Relaxed structures from a DFT study of gaseous Ir(Me-amd)(C2H4); name: (N,N'-dimethylacetamidinato)(ethylene)iridium

They can include metastable forms and fragments. An ion may have rearranged or come apart. Learned potentials proposed many of the starting structures.

The neutral form of Ir(Me-amd)(C2H4) (6 C, 13 H, 1 Ir and 2 N atoms, singlet), relaxed in ωB97X-D3(BJ):
22
pbc="F F F"
Ir -0.848 1.047 -0.547
C 1.236 1.831 1.952
N 0.78 1.123 0.778
C 1.008 -0.166 0.577
C 1.843 -1.06 1.444
N 0.327 -0.551 -0.502
C 0.014 -1.908 -0.869
H 0.757 1.467 2.881
H 2.331 1.757 2.08
H 0.99 2.896 1.845
H 2.192 -1.941 0.892
H 1.244 -1.404 2.303
H 2.713 -0.514 1.835
H -0.797 -2.336 -0.253
H -0.309 -1.929 -1.919
H 0.902 -2.556 -0.78
C -2.611 0.316 -1.365
C -1.921 1.135 -2.313
H -3.514 0.709 -0.874
H -2.631 -0.774 -1.487
H -2.298 2.154 -2.499
H -1.407 0.705 -3.18

The cation of Ir(Me-amd)(C2H4) (6 C, 13 H, 1 Ir and 2 N atoms, charge +1, doublet), relaxed in ωB97X-D3(BJ):
22
pbc="F F F"
Ir -0.712 1.174 -0.328
C 1.523 1.391 2.178
N 0.77 0.785 1.092
C 0.863 -0.452 0.696
C 1.717 -1.559 1.204
N -0.023 -0.569 -0.351
C -0.375 -1.775 -1.073
H 1.283 0.909 3.138
H 2.606 1.316 1.994
H 1.257 2.452 2.246
H 2.43 -1.868 0.423
H 1.095 -2.431 1.458
H 2.279 -1.247 2.094
H -1.036 -2.417 -0.468
H -0.896 -1.501 -1.999
H 0.534 -2.336 -1.339
C -1.641 1.555 -2.196
C -2.61 1.115 -1.278
H -1.24 0.895 -2.973
H -1.548 2.626 -2.423
H -3.004 0.093 -1.303
H -3.274 1.843 -0.791

The anion of Ir(Me-amd)(C2H4) (6 C, 13 H, 1 Ir and 2 N atoms, charge -1, doublet), relaxed in ωB97X-D3(BJ):
22
pbc="F F F"
Ir -0.902 0.527 -1.012
C 1.508 1.832 1.091
N 0.672 0.832 0.491
C 0.735 -0.443 0.838
C 1.685 -0.967 1.894
N -0.125 -1.171 0.149
C -0.274 -2.59 0.314
H 1.357 1.935 2.188
H 2.595 1.653 0.933
H 1.274 2.809 0.64
H 1.579 -2.05 2.044
H 1.503 -0.462 2.858
H 2.729 -0.755 1.609
H -0.59 -2.887 1.338
H -1.055 -2.942 -0.377
H 0.648 -3.164 0.077
C -2.348 0.545 -2.465
C -1.811 1.9 -2.234
H -3.389 0.335 -2.159
H -2.121 0.047 -3.425
H -2.47 2.652 -1.763
H -1.202 2.365 -3.03
